Relaxed structures: F-43m SiGe(110) on Pnma LaScO3(100)

2 cells of SiGe(110) on 1 of LaScO3(100), with [001] along [001]; the film is strained by +3.3% and +2.6% in the plane and −1.4% along its normal. The learned potential PET-MAD placed the film on the substrate, for up to three pairs of terminations. DFT then relaxed up to 6 Å on each side of the interface, with the rest of the substrate held and the rest of the film rigid, and the same atoms of each slab alone.

The interface (Ge24H4La14O42Sc14Si24), relaxed in r2SCAN+rVV10:
122
Lattice="5.6724 0 0 0 8.0829 0 0 0 57.6" pbc="T T F"
O 3.719 0.116 7.203
O 3.719 3.926 7.2
O 0.506 2.023 7.833
La 2.951 6.065 7.919
Sc 5.505 0.099 8.14
Sc 5.503 3.946 8.139
La 2.805 2.026 8.231
O 5.271 6.064 8.218
O 1.635 4.442 9.236
O 1.635 7.681 9.237
O 4.559 0.4 9.854
O 4.556 3.637 9.852
La 0.1 6.063 10.68
O 2.276 2.022 10.753
Sc 2.808 0.011 10.942
Sc 2.808 4.032 10.943
O 3.377 6.063 11.074
La 5.62 2.022 11.254
O 1.157 4.469 12.14
O 1.157 7.655 12.14
O 3.993 0.427 12.672
O 3.993 3.614 12.672
La 2.774 6.062 13.599
O 0.564 2.021 13.665
Sc 0 0 13.852
Sc 0 4.041 13.852
O 5.108 6.062 14.04
La 2.898 2.021 14.106
O 1.679 4.469 15.033
O 1.679 7.655 15.033
O 4.516 0.427 15.565
O 4.516 3.614 15.565
La 0.062 6.062 16.492
O 2.272 2.021 16.558
Sc 2.836 0 16.746
Sc 2.836 4.041 16.746
O 3.4 6.062 16.933
La 5.61 2.021 16.999
O 1.157 4.469 17.926
O 1.157 7.655 17.926
O 3.993 0.427 18.458
O 3.993 3.614 18.458
La 2.774 6.062 19.385
O 0.564 2.021 19.451
Sc 0 0 19.639
Sc 0 4.041 19.639
O 5.108 6.062 19.826
La 2.898 2.021 19.892
O 1.679 4.469 20.819
O 1.679 7.655 20.819
O 4.519 0.416 21.337
O 4.517 3.624 21.336
O 2.361 2.02 22.397
La 0.051 6.063 22.402
Sc 2.845 4.06 22.48
Sc 2.845 8.064 22.48
La 5.642 2.022 22.725
O 3.326 6.062 22.654
O 1.184 4.307 23.706
O 1.184 7.817 23.706
O 3.95 0.294 24.27
O 3.95 3.745 24.269
O 5.283 6.062 24.921
O 0.349 2.02 25.054
La 2.844 6.061 25.099
La 2.658 2.019 25.273
Sc 5.652 4.098 25.402
Sc 5.652 8.027 25.402
O 1.772 4.183 26.492
O 1.772 7.934 26.492
Ge 4.026 2.013 27.895
Ge 4.057 6.053 27.929
Si 2.571 4.086 27.997
Si 2.572 8.026 27.997
Si 5.331 2.013 29.887
Ge 1.042 4.032 29.864
Si 5.349 6.054 29.91
Ge 1.043 8.076 29.864
Ge 3.887 2.012 31.815
Si 2.495 4.03 31.801
Ge 3.884 6.054 31.817
Si 2.495 8.078 31.801
Si 5.336 2.012 33.745
Ge 1.05 4.033 33.745
Si 5.336 6.054 33.745
Ge 1.05 8.075 33.745
Ge 3.886 2.013 35.674
Si 2.5 4.033 35.673
Ge 3.886 6.054 35.674
Si 2.5 8.075 35.673
Si 5.336 2.012 37.601
Ge 1.05 4.033 37.602
Si 5.336 6.054 37.601
Ge 1.05 8.075 37.602
Ge 3.886 2.013 39.531
Si 2.5 4.033 39.53
Ge 3.886 6.054 39.531
Si 2.5 8.075 39.53
Si 5.336 2.012 41.458
Ge 1.05 4.033 41.459
Si 5.336 6.054 41.458
Ge 1.05 8.075 41.459
Ge 3.886 2.013 43.387
Si 2.5 4.033 43.387
Ge 3.886 6.054 43.387
Si 2.5 8.075 43.387
Si 5.336 2.017 45.317
Ge 1.055 4.036 45.315
Si 5.336 6.058 45.317
Ge 1.055 8.078 45.315
Ge 3.884 2.019 47.242
Si 2.511 4.04 47.243
Ge 3.884 6.06 47.242
Si 2.511 8.081 47.243
Ge 1.021 0.004 49.11
Si 5.367 2.024 49.124
Ge 1.021 4.045 49.11
Si 5.367 6.066 49.124
H 1.853 0.004 50.404
H 4.554 2.026 50.378
H 1.853 4.046 50.404
H 4.554 6.067 50.378

The strained slab of F-43m SiGe(110) alone (Ge24H4Si24), relaxed in r2SCAN+rVV10:
52
Lattice="5.6724 0 0 0 8.0829 0 0 0 35.84" pbc="T T F"
Ge 3.96 2.008 6.628
Ge 3.96 6.05 6.629
Si 2.822 4.029 7.344
Si 2.821 8.071 7.343
Si 5.249 2.008 8.696
Ge 0.922 4.028 8.721
Si 5.25 6.049 8.696
Ge 0.921 8.07 8.721
Si 2.463 4.029 10.647
Si 2.462 8.071 10.646
Ge 3.852 2.008 10.654
Ge 3.853 6.05 10.654
Si 5.293 2.008 12.591
Ge 1.008 4.029 12.592
Si 5.293 6.049 12.591
Ge 1.008 8.07 12.592
Ge 3.844 2.008 14.52
Si 2.457 4.029 14.52
Ge 3.844 6.049 14.52
Si 2.457 8.07 14.52
Si 5.293 2.008 16.448
Ge 1.008 4.029 16.449
Si 5.293 6.049 16.448
Ge 1.008 8.07 16.449
Ge 3.844 2.008 18.377
Si 2.457 4.029 18.377
Ge 3.844 6.049 18.377
Si 2.457 8.07 18.377
Si 5.293 2.008 20.305
Ge 1.008 4.029 20.306
Si 5.293 6.049 20.305
Ge 1.008 8.07 20.306
Ge 3.844 2.008 22.234
Si 2.457 4.029 22.233
Ge 3.844 6.049 22.234
Si 2.457 8.07 22.233
Si 5.294 2.012 24.164
Ge 1.012 4.032 24.162
Si 5.294 6.053 24.164
Ge 1.012 8.073 24.162
Ge 3.841 2.014 26.089
Si 2.469 4.035 26.09
Ge 3.841 6.056 26.089
Si 2.469 8.077 26.09
Si 5.325 2.02 27.971
Ge 0.978 4.04 27.957
Si 5.325 6.061 27.971
Ge 0.978 8.082 27.957
H 4.511 2.021 29.225
H 4.511 6.063 29.225
H 1.811 0 29.251
H 1.811 4.041 29.251
